Relaxed structures: PtIn2 with Sn on 1 of 14 In sites

The cell and atoms relaxed within their starting symmetry. The learned potential PET-MAD chose the sites of any additives.

The crystal (In13Pt7Sn), relaxed in r2SCAN:
{"group": "R3", "cell": {"a": 11.993, "c": 11.073}, "sites": [["In", "3a", 0, 0, 0.6764], ["In", "9b", 0.0463, 0.2406, 0.3478], ["In", "9b", 0.0486, 0.2379, 0.8456], ["In", "9b", 0.1411, 0.7151, 0.6775], ["In", "9b", 0.1435, 0.7148, 0.1773], ["Pt", "3a", 0, 0, 0.425], ["Pt", "9b", 0.0467, 0.2343, 0.0968], ["Pt", "9b", 0.1438, 0.7151, 0.4282], ["Sn", "3a", 0, 0, 0.1788]]}
